Relaxed point defects in YF3 (Pnma)

Each is one defect in a periodic cell, named by the atoms that it adds and removes. Nearby atoms may have rearranged, and its site needn't be the most stable one. Unless it was free, the lattice is the bulk crystal's, which may come from another functional.

One interstitial N atom (F72NY24, charge -3), loosely relaxed in r2SCAN:
97
Lattice="6.3779 -6.8623 4.3746 -6.3779 -6.8623 -4.3746 6.3779 0 -8.7491" pbc="T T T"
F 2.174 -6.518 -11.506
Y 2.354 -8.562 -10.638
F 1.039 -7.256 -9.291
F 3.103 -5.196 -9.054
Y 5.453 -1.613 -9.089
Y 5.607 -8.577 -8.973
Y 0.871 -5.084 -8.558
F 3.268 -8.539 -8.333
F 5.202 -10.692 -8.184
F 5.312 -6.357 -8.202
F 5.271 -3.793 -8.232
F -1.005 -6.397 -8.136
F 8.342 -6.417 -7.159
F 2.099 -10.707 -7.095
F 2.064 -6.385 -7.073
F 2.118 -3.815 -7.112
F 8.453 -3.834 -7.085
Y 4 -12.022 -6.881
F 0.148 -8.566 -6.933
F 6.51 -1.745 -6.929
F 8.431 -11.024 -6.782
F 6.182 -8.435 -6.758
Y 3.989 -5.106 -6.838
Y 8.448 -8.735 -6.749
Y -2.208 -5.121 -6.702
Y 2.393 -1.691 -6.266
Y 2.359 -8.533 -6.248
F 6.176 -5.064 -6.151
F 6.09 -11.956 -6.06
F -0.068 -5.108 -6.081
F -2.097 -7.305 -5.957
F 4.175 -7.192 -6.041
F 4.166 -9.875 -5.936
F 4.231 -3.019 -5.938
F 4.249 -0.445 -5.935
F 2.946 -12.208 -4.996
F 1.034 -9.822 -4.885
F 7.41 -9.782 -4.924
F -5.32 -7.259 -4.94
F 1.006 -7.274 -4.882
F 7.371 -7.254 -4.924
F 1.12 -2.982 -4.869
F 7.418 -2.981 -4.881
F 3.024 -5.09 -4.757
F 9.351 -5.122 -4.789
F -3.236 -5.088 -4.68
Y -0.839 -8.593 -4.572
Y 5.491 -8.527 -4.594
Y 5.558 -1.7 -4.624
Y 0.964 -11.931 -4.062
F 3.322 -8.352 -4.062
Y 7.198 -5.153 -4.104
F -3.056 -8.607 -3.979
Y 0.86 -5.128 -4.028
F 3.378 -1.706 -3.892
F -1.039 -10.741 -3.786
F 9.84 -8.604 -3.785
F -1.046 -6.418 -3.81
F 5.297 -6.375 -3.841
F -1.011 -3.834 -3.823
F 5.327 -3.839 -3.784
F 5.429 -10.681 -3.738
F 11.687 -6.503 -3.681
F 2.837 -10.6 -3.284
F 8.508 -6.476 -2.79
F 2.259 -13.23 -2.683
F 2.165 -6.375 -2.716
F 2.153 -3.82 -2.657
F 0.126 -8.561 -2.553
F 0.151 -1.68 -2.575
F 6.548 -8.519 -2.523
Y -2.362 -5.164 -2.433
Y 4.029 -5.157 -2.414
F 1.052 -11.021 -2.03
Y 2.357 -1.671 -1.858
F 6.258 -5.149 -1.775
F -0.165 -5.034 -1.812
F -2.175 -9.857 -1.655
Y 2.264 -8.737 -1.733
F 4.283 -7.265 -1.675
F -2.252 -3.001 -1.702
F -2.113 -7.283 -1.648
F 4.259 -2.998 -1.603
F 4.312 -9.835 -1.542
F -0.688 -12.359 -1.435
F 0.984 -7.038 -0.675
F 7.518 -7.273 -0.478
F 1.017 -2.938 -0.527
F 3.045 -5.112 -0.362
Y 5.628 -8.508 -0.288
N 1.222 -9.514 0.027
Y 0.836 -11.727 0.109
Y 0.768 -5.054 0.259
F 3.563 -8.361 0.39
F 5.427 -6.382 0.549
Y 3.91 -5.216 1.873
F 3.984 -7.36 2.715

One interstitial N atom (F72NY24, charge -1), loosely relaxed in r2SCAN:
97
Lattice="6.3779 -6.8623 4.3746 -6.3779 -6.8623 -4.3746 6.3779 0 -8.7491" pbc="T T T"
F 2.144 -6.455 -11.479
Y 2.371 -8.605 -10.669
F 1.048 -7.31 -9.291
F 2.949 -5.114 -9.161
Y 5.567 -1.728 -9.022
Y 5.559 -8.6 -8.926
F 5.118 -6.195 -8.539
Y 0.81 -5.164 -8.458
F 3.316 -8.591 -8.366
F 5.299 -10.808 -8.268
F -1.075 -6.459 -8.23
F 5.346 -3.806 -8.193
F 2.103 -10.757 -7.106
F 8.561 -10.772 -7.105
F 2.108 -6.442 -7.107
F 8.644 -6.419 -7.121
F 8.533 -3.884 -7.097
F 0.125 -8.592 -6.969
F 6.395 -7.287 -7.026
F 2.131 -3.904 -7.023
N 6.528 -8.809 -6.878
Y 4.015 -5.149 -6.861
F 6.538 -1.726 -6.943
Y 4.02 -12.036 -6.842
Y 2.327 -8.598 -6.295
Y 8.743 -8.617 -6.27
Y 2.337 -1.734 -6.299
F 6.233 -11.993 -6.172
F -0.167 -5.157 -6.187
F 6.22 -5.065 -6.188
F 4.16 -7.301 -6.063
F 4.149 -9.927 -6.018
F -2.143 -7.316 -6.044
F 4.231 -3.013 -6.024
F 4.246 -0.454 -6.04
F 1.025 -9.896 -4.939
F -5.303 -7.317 -4.916
F 1.026 -7.301 -4.936
F 1.036 -3.015 -4.896
F 7.444 -3.015 -4.905
F 3.036 -12.056 -4.768
F 7.51 -9.917 -4.776
F 7.522 -7.311 -4.82
F -3.349 -5.178 -4.808
F 3.05 -5.162 -4.767
Y -0.85 -8.597 -4.653
Y 5.573 -8.616 -4.72
F 9.43 -5.178 -4.748
Y 5.545 -1.74 -4.668
Y 0.825 -12.04 -4.123
Y 0.824 -5.156 -4.111
Y 7.212 -5.176 -4.111
F -3.053 -8.616 -4.011
F 3.292 -8.595 -4.024
F 9.754 -8.599 -3.954
F 3.328 -1.729 -4.002
F -1.064 -10.753 -3.858
F 5.297 -10.748 -3.867
F -1.066 -6.441 -3.859
F 5.327 -6.45 -3.902
F -1.089 -3.889 -3.862
F 5.329 -3.88 -3.854
F 11.736 -6.459 -3.826
F 2.134 -10.751 -2.766
F 2.137 -6.452 -2.761
F 2.151 -3.871 -2.753
F 2.131 -13.325 -2.737
F 0.183 -8.602 -2.66
F 8.51 -6.437 -2.677
F 6.514 -8.602 -2.563
F 0.153 -1.742 -2.594
Y 4.005 -12.03 -2.475
Y 4.018 -5.175 -2.493
Y -2.322 -5.195 -2.396
Y 2.337 -8.599 -1.952
F -0.068 -5.122 -1.867
Y 2.354 -1.746 -1.931
F -0.106 -12.056 -1.829
F 6.22 -5.189 -1.822
F 4.223 -9.884 -1.683
F -2.144 -7.363 -1.733
F 4.233 -7.316 -1.688
F 4.25 -3.021 -1.682
F -2.116 -9.886 -1.647
F -2.1 -3.038 -1.645
F 1.044 -9.915 -0.612
F 1.034 -7.295 -0.595
F 7.419 -7.321 -0.528
F 3.012 -5.148 -0.456
F 1.072 -3.029 -0.539
Y 5.519 -8.604 -0.291
Y 0.859 -12.02 0.267
Y 0.834 -5.189 0.283
F 3.336 -8.605 0.375
F 5.306 -6.449 0.504
Y 4.059 -5.159 1.939
F 4.304 -7.305 2.732

One interstitial N atom (F72NY24, charge +1, atomic moments summing to 1.6 μB), loosely relaxed in r2SCAN:
97
Lattice="6.3779 -6.8623 4.3746 -6.3779 -6.8623 -4.3746 6.3779 0 -8.7491" pbc="T T T"
F 2.144 -6.432 -11.528
Y 2.349 -8.575 -10.662
N 2.489 -5.168 -9.587
F 1.004 -7.25 -9.228
Y 5.545 -8.559 -9.019
F 3.719 -5.135 -9.04
Y 5.547 -1.733 -9.019
F 3.334 -8.532 -8.382
F 5.311 -10.72 -8.202
F -1.192 -6.454 -8.189
Y 0.575 -5.144 -8.248
F 5.404 -6.448 -8.105
F 5.407 -3.844 -8.104
F 2.15 -10.718 -7.08
F 8.524 -10.725 -7.148
F 2.232 -6.369 -7.149
F 8.515 -6.437 -7.089
F 2.231 -3.924 -7.148
F 8.515 -3.855 -7.089
F 6.535 -8.604 -6.935
F 0.128 -8.539 -6.936
F 6.535 -1.689 -6.935
Y 4.032 -12.009 -6.807
Y 4.162 -5.147 -6.597
Y 2.358 -8.57 -6.308
Y 8.728 -8.581 -6.288
Y 2.359 -1.724 -6.309
F -0.206 -5.146 -6.153
F 6.192 -12.008 -6.085
F 6.323 -5.148 -6.105
F 4.238 -9.847 -6.035
F -2.191 -7.281 -6.018
F 4.246 -7.308 -5.995
F 4.246 -2.987 -5.994
F 4.239 -0.446 -6.035
F 1.051 -9.854 -4.923
F 7.385 -9.909 -4.854
F -5.345 -7.294 -4.91
F 1.106 -7.263 -4.94
F 7.447 -7.322 -4.874
F 1.108 -3.029 -4.94
F 7.446 -2.973 -4.875
F -3.352 -5.145 -4.792
F 9.434 -5.146 -4.752
F 3.011 -12.009 -4.749
Y -0.83 -8.596 -4.675
F 3.084 -5.148 -4.679
Y 5.538 -8.578 -4.637
Y 5.537 -1.717 -4.637
Y 0.802 -12.009 -4.118
Y 0.899 -5.146 -4.088
Y 7.251 -5.147 -4.07
F -3.031 -8.573 -3.972
F 3.317 -8.578 -3.984
F 9.713 -8.625 -4.008
F 3.317 -1.716 -3.983
F -1.065 -10.727 -3.852
F -0.993 -6.441 -3.95
F 5.331 -6.421 -3.852
F -0.992 -3.85 -3.95
F 5.33 -3.874 -3.852
F 5.184 -10.701 -3.814
F 11.689 -6.434 -3.828
Y -2.27 -5.144 -2.779
F 2.063 -13.294 -2.714
F 2.063 -10.723 -2.713
F 2.145 -6.422 -2.694
F 8.529 -6.438 -2.706
F 2.147 -3.871 -2.694
F 0.133 -8.551 -2.596
F 6.507 -8.619 -2.562
F 0.135 -1.74 -2.598
Y 3.9 -12.008 -2.478
Y 4.05 -5.147 -2.42
Y 2.337 -8.574 -1.923
F -0.154 -5.146 -1.867
Y 2.337 -1.719 -1.923
F -0.178 -12.008 -1.788
F 6.255 -5.147 -1.814
F -2.134 -9.836 -1.653
F 4.249 -7.301 -1.671
F -2.136 -7.211 -1.678
F -2.133 -3.078 -1.682
F 4.249 -2.993 -1.67
F 4.186 -9.874 -1.644
F 1.033 -9.86 -0.534
F 1.056 -7.29 -0.54
F 7.429 -7.301 -0.549
F 1.057 -3.003 -0.541
F 3.063 -5.146 -0.376
Y 5.548 -8.56 -0.301
Y 0.772 -12.008 0.263
Y 0.865 -5.146 0.254
F 3.346 -8.581 0.401
F 5.313 -6.429 0.523
Y 4.013 -5.146 1.93
F 4.245 -7.318 2.722

One interstitial N atom (F72NY24, charge +3), loosely relaxed in r2SCAN:
97
Lattice="6.3779 -6.8623 4.3746 -6.3779 -6.8623 -4.3746 6.3779 0 -8.7491" pbc="T T T"
Y 2.401 -8.686 -10.478
F 1.111 -7.241 -9.322
Y 5.579 -8.535 -9.007
F 2.983 -5.188 -8.939
Y 5.565 -1.627 -8.948
F 5.25 -3.961 -8.507
Y 0.813 -5.137 -8.402
F 3.327 -8.586 -8.342
F 5.352 -6.383 -8.269
F 5.34 -13.238 -8.198
F 5.288 -10.674 -8.203
F -1.051 -6.467 -8.221
F 2.126 -10.711 -7.074
F 8.53 -6.407 -7.074
F 8.572 -3.839 -7.081
F 8.702 -10.833 -7.043
F 2.072 -6.439 -6.954
F 2.103 -3.887 -6.988
F 0.125 -8.624 -6.922
F 6.542 -8.585 -6.947
F 6.603 -1.722 -6.93
Y 3.992 -11.992 -6.841
Y 4.056 -5.151 -6.78
Y 2.381 -8.578 -6.262
Y 8.728 -8.531 -6.301
Y 2.338 -1.711 -6.329
F 6.322 -12.004 -6.208
F -0.247 -5.126 -6.17
F 6.268 -5.065 -6.241
F 4.281 -7.294 -6.081
F 4.31 -2.986 -6.145
F 4.256 -0.425 -6.063
F 4.25 -9.856 -6.04
F -2.149 -7.287 -5.977
F 1.131 -9.916 -4.887
F 7.483 -9.87 -4.901
F 7.444 -7.275 -4.905
F -5.283 -7.243 -4.906
F -3.371 -5.181 -4.884
F 1.025 -2.976 -4.857
F 3.055 -12.009 -4.766
Y -0.754 -8.839 -4.76
F 0.777 -7.249 -4.833
F 3.096 -5.122 -4.758
F 7.423 -3.003 -4.843
Y 5.573 -8.558 -4.671
F 9.423 -5.107 -4.729
Y 5.543 -1.728 -4.696
N -3.075 -6.752 -4.325
Y 0.928 -5.105 -4.192
Y 0.819 -12.095 -4.106
Y 7.202 -5.151 -4.082
F 3.343 -1.749 -4.056
F 3.303 -8.571 -4.041
F 9.72 -8.582 -3.985
F -1.043 -10.807 -3.862
F 5.333 -10.712 -3.923
F 5.323 -6.427 -3.871
F 5.297 -3.855 -3.851
F -2.93 -8.581 -3.849
F -1.818 -6.465 -3.825
F -1.076 -4.038 -3.766
F -3.958 -6.439 -2.923
F 2.172 -6.456 -2.803
F 2.178 -13.325 -2.749
Y 4.007 -11.937 -2.674
F 2.086 -10.751 -2.709
F 8.491 -6.417 -2.687
F 2.119 -3.904 -2.742
F 6.501 -8.61 -2.577
F 0.087 -8.544 -2.618
F 0.088 -1.715 -2.583
Y 4.032 -5.189 -2.457
Y 2.235 -1.777 -2.113
Y 2.326 -8.562 -1.961
F 0.027 -5.32 -1.906
Y -2.093 -4.907 -1.852
F -0.126 -12.009 -1.762
F 6.221 -5.126 -1.793
F 4.193 -9.917 -1.66
F 4.238 -7.336 -1.683
F 4.133 -2.992 -1.662
F -2.07 -2.78 -1.694
F -2.067 -9.857 -1.641
F -2.153 -7.239 -1.57
F 1.073 -9.849 -0.501
F 1.094 -7.296 -0.529
F 7.419 -7.337 -0.512
F 1.062 -2.973 -0.544
F 3.063 -5.158 -0.398
Y 5.482 -8.614 -0.285
Y 0.736 -11.879 0.333
Y 0.923 -5.144 0.288
F 3.319 -8.587 0.389
F 5.31 -6.474 0.545
Y 4.055 -5.168 1.961
F 4.245 -7.228 2.788

One interstitial N atom (F72NY24, charge -2, atomic moments summing to 0.6 μB), loosely relaxed in r2SCAN:
97
Lattice="6.3779 -6.8623 4.3746 -6.3779 -6.8623 -4.3746 6.3779 0 -8.7491" pbc="T T T"
F 2.205 -6.506 -11.541
Y 2.396 -8.608 -10.63
F 2.654 -5.184 -9.383
F 1.063 -7.34 -9.221
F 4.917 -5.318 -9.146
Y 5.563 -1.719 -8.995
Y 5.593 -8.659 -8.851
Y 0.787 -5.18 -8.409
F 3.337 -8.615 -8.316
F 5.316 -10.845 -8.238
F -1.092 -6.487 -8.217
F 5.595 -3.626 -7.844
F 5.746 -6.716 -7.661
F 8.597 -10.766 -7.175
F 2.124 -10.773 -7.071
F 2.195 -6.449 -7.109
F 8.499 -6.446 -7.134
F 2.231 -3.943 -7.059
F 8.489 -3.895 -7.127
F 0.134 -8.589 -6.943
F 6.595 -1.587 -6.906
Y 4.039 -12.058 -6.815
N 6.524 -8.81 -6.838
Y 4.147 -5.197 -6.847
Y 2.349 -8.616 -6.269
Y 8.696 -8.636 -6.288
Y 2.361 -1.77 -6.285
F 6.239 -12.044 -6.153
F -0.162 -5.173 -6.194
F 4.157 -9.959 -6.005
F -2.149 -7.325 -6.033
F 4.265 -0.474 -6.028
F 4.151 -7.321 -5.937
F 6.177 -5.098 -5.936
F 4.222 -3.035 -5.93
F 1.009 -9.925 -4.937
F -5.314 -7.324 -4.934
F 1.038 -7.312 -4.946
F -3.382 -5.196 -4.873
F 1.061 -3.044 -4.913
F 7.464 -3.026 -4.886
F 7.517 -7.294 -4.82
F 3.105 -5.174 -4.785
F 3.028 -12.08 -4.748
F 7.512 -9.908 -4.735
Y 5.592 -8.63 -4.731
F 9.418 -5.195 -4.732
Y 5.572 -1.755 -4.655
Y -0.85 -8.608 -4.642
Y 0.878 -5.177 -4.152
Y 0.8 -12.058 -4.082
F 3.271 -8.666 -4.008
F -3.041 -8.637 -3.981
Y 7.223 -5.192 -4.034
F 3.337 -1.701 -3.983
F 5.281 -10.764 -3.865
F 9.783 -8.609 -3.901
F -1.06 -6.468 -3.853
F -1.078 -3.898 -3.875
F -1.088 -10.777 -3.839
F 5.345 -6.486 -3.807
F 11.723 -6.466 -3.832
F 5.355 -3.862 -3.76
F 2.121 -10.772 -2.762
F 2.216 -6.491 -2.806
F 2.236 -3.86 -2.799
F 2.118 -13.341 -2.734
F 0.212 -8.642 -2.691
F 8.534 -6.468 -2.647
F 0.158 -1.74 -2.619
Y 3.994 -12.044 -2.486
F 6.536 -8.636 -2.542
Y 4.04 -5.193 -2.477
Y -2.294 -5.196 -2.38
Y 2.349 -8.62 -1.952
F 0.176 -5.131 -2.048
Y 2.36 -1.752 -1.937
F -0.141 -12.074 -1.819
F 6.238 -5.21 -1.775
F 4.224 -9.909 -1.68
F 4.246 -7.343 -1.662
F -2.148 -9.946 -1.623
F -2.098 -7.395 -1.629
F -2.078 -3.037 -1.587
F 4.249 -3.029 -1.639
F 1.03 -7.314 -0.657
F 1.053 -9.944 -0.611
F 1.064 -3.024 -0.605
F 7.414 -7.339 -0.516
F 3.018 -5.182 -0.446
Y 5.524 -8.631 -0.289
Y 0.796 -5.187 0.176
Y 0.873 -12.049 0.283
F 3.337 -8.602 0.373
F 5.287 -6.47 0.521
Y 3.985 -5.189 1.93
F 4.245 -7.302 2.739

One interstitial N atom (F72NY24, atomic moments summing to 0.7 μB), loosely relaxed in r2SCAN:
97
Lattice="6.3779 -6.8623 4.3746 -6.3779 -6.8623 -4.3746 6.3779 0 -8.7491" pbc="T T T"
F 2.111 -6.412 -11.463
Y 2.322 -8.583 -10.695
F 1.029 -7.294 -9.309
Y 5.494 -8.59 -9.171
F 3.056 -5.126 -9.156
Y 5.619 -1.728 -9.001
F 3.267 -8.59 -8.455
Y 0.828 -5.137 -8.514
F 5.285 -10.769 -8.295
F 5.312 -6.456 -8.243
F -1.054 -6.432 -8.233
F 5.356 -3.879 -8.207
F 7.087 -8.401 -7.361
F 2.1 -10.758 -7.147
F 8.549 -10.698 -7.083
F 2.106 -6.42 -7.149
F 8.586 -6.44 -7.084
F 8.496 -3.884 -7.092
F 2.129 -3.846 -7.118
F 0.117 -8.587 -6.975
Y 4.001 -12.025 -6.859
Y 4.007 -5.157 -6.852
F 6.517 -1.727 -6.947
N 5.741 -8.689 -6.845
Y 2.314 -8.585 -6.355
Y 2.358 -1.726 -6.257
F 6.216 -11.966 -6.198
F 6.223 -5.199 -6.194
F -0.142 -5.145 -6.18
Y 8.908 -8.583 -6.136
F -2.128 -7.304 -6.051
F 4.249 -3.007 -6.05
F 4.244 -0.441 -6.044
F 4.072 -9.931 -5.935
F 4.088 -7.25 -5.933
F 1.054 -9.873 -4.946
F 7.407 -9.84 -4.931
F -5.288 -7.298 -4.895
F 1.052 -7.299 -4.949
F 7.388 -7.333 -4.94
F 1.065 -3.006 -4.886
F 7.408 -3.013 -4.932
F 3.032 -12.071 -4.782
F -3.325 -5.15 -4.758
F 9.428 -5.188 -4.781
F 3.032 -5.093 -4.79
Y -0.83 -8.585 -4.676
Y 5.534 -1.723 -4.659
Y 5.445 -8.591 -4.5
Y 0.849 -12.015 -4.117
Y 0.846 -5.156 -4.117
Y 7.205 -5.175 -4.139
F -3.044 -8.581 -4.009
F 9.755 -8.588 -3.977
F 3.329 -1.727 -4.002
F -1.046 -10.735 -3.875
F 3.274 -8.593 -3.929
F -1.047 -6.437 -3.868
F -1.05 -3.871 -3.861
F 5.322 -3.877 -3.86
F 5.315 -10.748 -3.829
F 11.736 -6.453 -3.825
F 5.313 -6.427 -3.828
F 2.17 -6.429 -2.767
F 2.141 -13.302 -2.709
F 2.155 -10.743 -2.739
F 8.502 -6.471 -2.747
F 2.139 -3.87 -2.71
F 0.155 -8.598 -2.642
F 0.169 -1.725 -2.566
Y 4.03 -12.025 -2.457
F 6.535 -8.588 -2.52
Y -2.348 -5.148 -2.49
Y 4.03 -5.147 -2.456
Y 2.353 -8.584 -1.91
Y 2.364 -1.723 -1.926
F -0.13 -12.021 -1.821
F 6.238 -5.164 -1.807
F -0.145 -5.14 -1.817
F -2.159 -9.867 -1.736
F 4.243 -9.864 -1.653
F -2.161 -7.29 -1.722
F 4.243 -7.308 -1.652
F 4.25 -3.001 -1.679
F -2.037 -3.026 -1.637
F 1.04 -7.234 -0.671
F 1.035 -9.892 -0.599
F 7.444 -7.304 -0.513
F 1.089 -3.014 -0.522
F 3.056 -5.148 -0.393
Y 5.545 -8.584 -0.255
Y 0.834 -11.997 0.263
Y 0.844 -5.177 0.265
F 3.372 -8.583 0.446
F 5.331 -6.435 0.516
Y 4.04 -5.153 1.892
F 4.348 -7.288 2.74

One interstitial N atom (F72NY24, charge +2, atomic moments summing to 0.8 μB), loosely relaxed in r2SCAN:
97
Lattice="6.3779 -6.8623 4.3746 -6.3779 -6.8623 -4.3746 6.3779 0 -8.7491" pbc="T T T"
Y 2.385 -8.736 -10.523
F 1.126 -7.236 -9.39
F 3.038 -5.135 -9.074
Y 5.551 -8.519 -9.027
Y 5.549 -1.676 -8.96
Y 0.86 -5.139 -8.458
F 3.311 -8.607 -8.366
F -1.019 -6.438 -8.293
F 5.315 -6.378 -8.306
F 5.317 -3.894 -8.315
F 5.217 -10.648 -8.194
F 8.66 -10.858 -7.104
F 2.089 -10.732 -7.058
F 8.53 -6.452 -7.077
F 2.131 -6.439 -7.081
F 2.132 -3.873 -7.064
F 0.133 -8.571 -6.958
F 6.533 -8.592 -6.968
F 8.525 -3.907 -7.017
F 6.579 -1.718 -6.933
Y 3.948 -12.007 -6.831
Y 4.039 -5.147 -6.802
Y 2.348 -8.58 -6.273
Y 8.739 -8.576 -6.299
Y 2.337 -1.722 -6.304
F 6.284 -11.997 -6.242
F -0.176 -5.153 -6.22
F 6.247 -5.146 -6.203
F 4.268 -7.309 -6.085
F 4.275 -2.991 -6.082
F 4.235 -0.429 -6.054
F 4.216 -9.874 -6.023
F -2.133 -7.252 -6.025
F 1.062 -9.87 -4.875
F 7.464 -9.881 -4.94
F 1.027 -7.307 -4.902
F 7.433 -7.301 -4.907
F -5.376 -7.195 -4.925
F 1.034 -3.009 -4.902
F 3.048 -12.009 -4.754
F -3.395 -5.24 -4.788
F 3.054 -5.157 -4.782
F 7.398 -3.02 -4.844
Y 5.552 -8.567 -4.674
F 9.4 -5.134 -4.73
Y 5.537 -1.724 -4.669
Y -0.812 -8.626 -4.643
N -3.275 -6.634 -4.269
Y 0.866 -5.155 -4.164
Y 0.809 -12.032 -4.106
Y 7.178 -5.174 -4.08
F 3.337 -8.593 -3.994
F 9.704 -8.576 -3.982
F 3.337 -1.716 -4.02
F -1.053 -10.75 -3.852
F 5.351 -10.725 -3.925
F -3.007 -8.677 -3.862
F 5.299 -6.439 -3.858
F 11.642 -6.384 -3.837
F -1.075 -3.906 -3.794
F 5.287 -3.87 -3.849
F -1.034 -6.417 -3.737
F -4.079 -6.451 -2.999
F 2.15 -3.872 -2.756
F 2.155 -13.297 -2.723
Y 4.052 -11.986 -2.668
F 2.114 -10.761 -2.677
F 2.156 -6.444 -2.749
F 8.471 -6.433 -2.688
F 6.505 -8.605 -2.588
F 0.127 -1.734 -2.573
F 0.128 -8.577 -2.543
Y 4.021 -5.157 -2.443
Y -2.069 -5.038 -2.095
Y 2.3 -1.757 -2.022
Y 2.357 -8.572 -1.934
F -0.17 -11.971 -1.762
F 6.218 -5.156 -1.798
F 0.062 -5.111 -1.779
F 4.242 -7.325 -1.656
F 4.207 -2.965 -1.652
F -2.079 -9.886 -1.637
F 4.216 -9.949 -1.645
F -2.218 -7.274 -1.633
F -2.093 -2.908 -1.633
F 1.048 -9.845 -0.482
F 1.077 -7.283 -0.524
F 7.423 -7.318 -0.513
F 1.093 -2.946 -0.494
F 3.063 -5.141 -0.365
Y 5.524 -8.605 -0.278
Y 0.621 -11.853 0.322
Y 0.895 -5.137 0.326
F 3.327 -8.607 0.386
F 5.326 -6.452 0.548
Y 4.038 -5.18 1.929
F 4.251 -7.284 2.745
